Relaxed surfaces of TiW3 (Immm)

Miller indices refer to the conventional cell with roughly a = 3.2 Å, b = 4.4 Å, c = 9.0 Å. A slab's termination, or an adsorbate's site, needn't be the most stable one. Unless it was free, the lattice is the bulk crystal's, which may come from another functional.

A (010) slab with CO added as an adsorbate (COTi8W24), relaxed in RPBE with the first 16 atoms held:
34
Lattice="6.3744 0 0 0 9.0923 0 0 0 21.4867" pbc="T T F"
Ti 1.594 4.546 6.088
Ti 4.781 4.546 6.088
W 1.594 0 6.189
W 4.781 0 6.189
W 0 2.173 6.221
W 3.187 2.173 6.221
W 0 6.919 6.221
W 3.187 6.919 6.221
W 0 4.546 8.316
W 3.187 4.546 8.316
Ti 0 0 8.408
Ti 3.187 0 8.408
W 1.594 2.304 8.354
W 4.781 2.304 8.354
W 1.594 6.788 8.354
W 4.781 6.788 8.354
W 3.193 2.247 10.64
W 6.369 2.247 10.64
Ti 1.594 4.547 10.602
Ti 4.781 4.559 10.572
W 0.002 6.854 10.637
W 3.185 6.854 10.637
W 4.781 9.088 10.63
W 1.594 0.004 10.664
W 4.781 2.421 12.733
W 0.014 4.601 12.806
W 3.174 4.601 12.806
W 4.781 6.693 12.782
W 1.594 6.761 12.82
W 1.594 2.347 12.881
Ti 3.234 9.063 12.895
Ti 6.327 9.063 12.895
C 1.594 0.809 14.098
O 1.594 8.588 14.331

A (010) slab with CO added as an adsorbate (COTi8W24), relaxed in RPBE with the first 16 atoms held:
34
Lattice="6.3744 0 0 0 9.0923 0 0 0 21.4867" pbc="T T F"
Ti 1.594 4.546 6.088
Ti 4.781 4.546 6.088
W 1.594 0 6.189
W 4.781 0 6.189
W 0 2.173 6.221
W 3.187 2.173 6.221
W 0 6.919 6.221
W 3.187 6.919 6.221
W 0 4.546 8.316
W 3.187 4.546 8.316
Ti 0 0 8.408
Ti 3.187 0 8.408
W 1.594 2.304 8.354
W 4.781 2.304 8.354
W 1.594 6.788 8.354
W 4.781 6.788 8.354
W 3.17 2.234 10.607
W 6.373 2.231 10.622
Ti 1.591 4.541 10.573
Ti 4.777 4.531 10.587
W 0.001 6.846 10.635
W 3.193 6.844 10.628
W 4.777 0.001 10.689
W 1.602 9.079 10.686
W 4.826 2.33 12.834
W 1.622 2.384 12.783
W 3.189 4.536 12.811
W 0.002 4.577 12.797
W 1.62 6.677 12.771
W 4.791 6.705 12.776
Ti 3.221 9.042 12.928
Ti 0.025 8.978 12.954
C 6.22 1.794 14.12
O 0.907 1.153 14.567
